Crystal record: V5CoSi2 (P-4m2)

V5CoSi2 was modelled from V5RuSi2 (P-4m2; itself a constructed crystal) by replacing Ru by Co.

r2SCAN: meta-GGA DFT (our DFT code), gave the structure
HSE06: hybrid DFT (our DFT code), at the r2SCAN geometry
PBEsol: plane-wave DFT (our DFT code), relaxed for itself
HISS+SOC: hybrid DFT (our DFT code), at the r2SCAN geometry

Computing times, on virtual CPUs of a shared AMD EPYC server
Method | k-points | One run
r2SCAN (our DFT code) | 9×9×9 | 68 s on 1 CPU
r2SCAN (GPAW) | 9×9×9 | not given
PBEsol (our DFT code) | 9×9×9 | 47 s on 1 CPU
r2SCAN-L (VASP) | 9×9×9 | not given
r2SCAN (our DFT code, second run) | 9×9×9 | 43 s on 1 CPU
HSE06 (our DFT code) | 7×7×7 | 1.9 min on 4 CPUs
HISS+SOC (our DFT code) | 7×7×7 | 3.3 min on 16 CPUs
RPA@r2SCAN (VASP) | n/a | not given
One run is the wall time to compute the 8-atom cell from scratch, at fixed geometry with those k-points, plus any analysis of its bands, orbitals and charges, which differs between methods. The RPA's time for a cell covers about twenty starts of its program, on the primitive cell and several k-meshes, which count as one run.

The properties listed below are for a state with no moment on Co. HSE06 tends to make a metal's bands too wide and its moments too large, so a GGA is often nearer to measurement. HISS+SOC tends to make a metal's bands too wide and its moments too large, so a GGA is often nearer to measurement. HISS is a doubly range-separated hybrid on PBE, with exact exchange only at middle range. The density of states is a broadened average over interpolated bands, and can be 20% or more from the value at the Fermi level itself.

Property | Method and value
Formation energy (eV/atom) | r2SCAN gives −0.498, PBEsol gives −0.545
Volume per atom (Å³) | r2SCAN gives 12.27, PBEsol gives 12.09
Bulk modulus (GPa) | PBEsol gives 220
Density of states at E_F (states/eV per atom) | r2SCAN gives 0.73, HSE06 gives 0.50, PBEsol gives 0.78, HISS+SOC gives 0.46
Shear modulus (GPa) | PBEsol gives 121
Debye temperature from elasticity (K) | PBEsol gives 630
Highest phonon at Γ (cm⁻¹) | PBEsol gives 404

It has no band gap in r2SCAN, and the states at the Fermi level are mainly V d. It has none in HSE06 or HISS+SOC either.

At 0 K, PBEsol finds no imaginary vibration at the zone centre. The RPA's numerical error is about 5 meV per atom in a crystal with a clear gap and 15 in one without, or at times three times that, so it doesn't resolve smaller differences. Its formation energies count from magnetic elements whose own energies can be 0.1 to 0.2 eV per atom off. In RPA@r2SCAN (VASP), at the r2SCAN geometry, this crystal's formation energy from the elements is −0.426 eV/atom.

The crystal is tetragonal (P-4m2). Its primitive cell in POSCAR format:
V5CoSi2
1.0
4.6036 0 0
0 4.6036 0
0 0 4.6307
Si V Co
2 5 1
Direct
0 0.5 0.7484
0.5 0 0.2516
0 0 0
0.2499 0.5 0.2462
0.5 0.7501 0.7538
0.7501 0.5 0.2462
0.5 0.2499 0.7538
0 0 0.5